Relaxed crystal structures

TiTa3O6 (R-3), relaxed in r2SCAN+U+rVV10:
{"group": "R-3", "cell": {"a": 7.888, "c": 14.392}, "sites": [["Ti", "6c", 0, 0, 0.2745], ["Ta", "18f", 0.217, 0.1939, 0.0774], ["O", "18f", 0.4294, 0.1692, -0.0011], ["O", "18f", 0.7911, 0.8192, 0.1738]]}

Tl2Ti2O7 (Fd-3m), relaxed in r2SCAN+U+rVV10:
{"group": "Fd-3m", "origin": 2, "cell": {"a": 10.115}, "sites": [["Tl", "16d", 0.5, 0.5, 0.5], ["Ti", "16c", 0, 0, 0], ["O", "48f", 0.3276, 0.125, 0.125], ["O", "8b", 0.375, 0.375, 0.375]]}

Tl2TiO5 (Pnma), relaxed in r2SCAN+U+rVV10:
{"group": "Pnma", "cell": {"a": 10.311, "b": 3.644, "c": 11.311}, "sites": [["Tl", "4c", 0.1226, 0.25, 0.2193], ["Tl", "4c", 0.1289, 0.25, 0.5656], ["Ti", "4c", 0.1582, 0.25, 0.8899], ["O", "4c", 0.5119, 0.25, 0.1089], ["O", "4c", 0.243, 0.25, 0.0491], ["O", "4c", 0.2456, 0.25, 0.7409], ["O", "4c", 0.4868, 0.25, 0.6432], ["O", "4c", 0.3049, 0.25, 0.3962]]}

TiW2O6 (P42/mnm), relaxed in r2SCAN+U+rVV10:
{"group": "P4_2/mnm", "cell": {"a": 4.683, "c": 9.185}, "sites": [["Ti", "2a", 0, 0, 0], ["W", "4e", 0, 0, 0.3356], ["O", "4f", 0.2907, 0.2907, 0], ["O", "8j", 0.3013, 0.3013, 0.3375]]}

TiNb2O6 (P42/mnm), relaxed in r2SCAN+U+rVV10:
{"group": "P4_2/mnm", "cell": {"a": 4.792, "c": 8.849}, "sites": [["Ti", "2a", 0, 0, 0], ["Nb", "4e", 0, 0, 0.3454], ["O", "4f", 0.2815, 0.2815, 0], ["O", "8j", 0.2964, 0.2964, 0.3373]]}

TiTa2O6 (P42/mnm), relaxed in r2SCAN+U+rVV10:
{"group": "P4_2/mnm", "cell": {"a": 4.799, "c": 9.117}, "sites": [["Ti", "2a", 0, 0, 0], ["Ta", "4e", 0, 0, 0.3291], ["O", "4f", 0.3129, 0.3129, 0], ["O", "8j", 0.2928, 0.2928, 0.3239]]}

TiNb2O6 (P42/mnm), relaxed in r2SCAN+U+rVV10:
{"group": "P4_2/mnm", "cell": {"a": 4.755, "c": 9.167}, "sites": [["Ti", "2a", 0, 0, 0], ["Nb", "4e", 0, 0, 0.3295], ["O", "4f", 0.3039, 0.3039, 0], ["O", "8j", 0.3, 0.3, 0.3281]]}

Pb2TiO6 (P42/mnm), relaxed in r2SCAN+U+rVV10:
{"group": "P4_2/mnm", "cell": {"a": 4.824, "c": 9.798}, "sites": [["Ti", "2a", 0, 0, 0], ["Pb", "4e", 0, 0, 0.3346], ["O", "4f", 0.2891, 0.2891, 0], ["O", "8j", 0.3138, 0.3138, 0.3455]]}

Hf2TiO3 (P-62m), relaxed in r2SCAN+rVV10:
{"group": "P-62m", "cell": {"a": 5.128, "c": 3.098}, "sites": [["Ti", "1b", 0, 0, 0.5], ["Hf", "2c", "1/3", "2/3", 0], ["O", "3g", 0.396, 0, 0.5]]}

Pb7Ti3O20 (Cmmm), relaxed in r2SCAN+U+rVV10:
{"group": "Cmmm", "cell": {"a": 6.797, "b": 6.794, "c": 16.611}, "sites": [["Ti", "2a", 0, 0, 0], ["Ti", "4l", 0, 0.5, 0.0869], ["Pb", "4k", 0, 0, 0.1846], ["Pb", "4l", 0, 0.5, 0.2875], ["Pb", "4k", 0, 0, 0.3946], ["Pb", "2c", 0.5, 0, 0.5], ["O", "4g", 0.3083, 0, 0], ["O", "8n", 0, 0.2025, 0.0829], ["O", "8o", 0.3143, 0, 0.1795], ["O", "8n", 0, 0.1922, 0.2889], ["O", "8o", 0.3079, 0, 0.3938], ["O", "4j", 0, 0.1925, 0.5]]}

Pb9Ti5O28 (Cmmm), relaxed in r2SCAN+U+rVV10:
{"group": "Cmmm", "cell": {"a": 6.758, "b": 6.759, "c": 23.131}, "sites": [["Ti", "2a", 0, 0, 0], ["Ti", "4l", 0, 0.5, 0.0625], ["Ti", "4k", 0, 0, 0.1253], ["Pb", "4l", 0, 0.5, 0.1955], ["Pb", "4k", 0, 0, 0.27], ["Pb", "4l", 0, 0.5, 0.3474], ["Pb", "4k", 0, 0, 0.4233], ["Pb", "2c", 0.5, 0, 0.5], ["O", "4g", 0.3077, 0, 0], ["O", "8n", 0, 0.1924, 0.0629], ["O", "8o", 0.2969, 0, 0.1221], ["O", "8n", 0, 0.1857, 0.192], ["O", "8o", 0.3081, 0, 0.2708], ["O", "8n", 0, 0.1919, 0.3467], ["O", "8o", 0.3078, 0, 0.4235], ["O", "4j", 0, 0.192, 0.5]]}

Pb9Ti5O28 (P-1), relaxed in r2SCAN+U+rVV10:
{"group": "P-1", "cell": {"a": 5.811, "b": 4.83, "c": 18.517, "alpha": 88.45, "beta": 84.75, "gamma": 90.33}, "sites": [["Ti", "1a", 0, 0, 0], ["Pb", "2i", 0.275, -0.0107, 0.1458], ["Ti", "2i", 0.8906, -0.0007, 0.2922], ["Ti", "2i", 0.1844, -0.0072, 0.4299], ["Pb", "1e", 0.5, 0.5, 0], ["Pb", "2i", 0.7924, 0.4923, 0.1487], ["Pb", "2i", 0.3758, 0.4906, 0.2936], ["Pb", "2i", 0.7113, 0.497, 0.4318], ["O", "2i", 0.2405, 0.2558, 0.9503], ["O", "2i", 0.7646, 0.219, 0.9548], ["O", "2i", 0.5175, 0.2756, 0.0996], ["O", "2i", 0.0117, 0.2129, 0.0891], ["O", "2i", 0.6905, 0.2391, 0.2478], ["O", "2i", 0.1627, 0.2206, 0.2408], ["O", "2i", 0.4149, 0.2508, 0.3904], ["O", "2i", 0.9377, 0.2075, 0.3772], ["O", "2i", 0.6107, 0.2577, 0.5284], ["O", "2i", 0.0882, 0.216, 0.5154], ["O", "2i", 0.328, 0.2673, 0.6658], ["O", "2i", 0.8559, 0.2168, 0.6552], ["O", "2i", 0.5064, 0.2802, 0.8025], ["O", "2i", 0.0114, 0.2316, 0.7941]]}
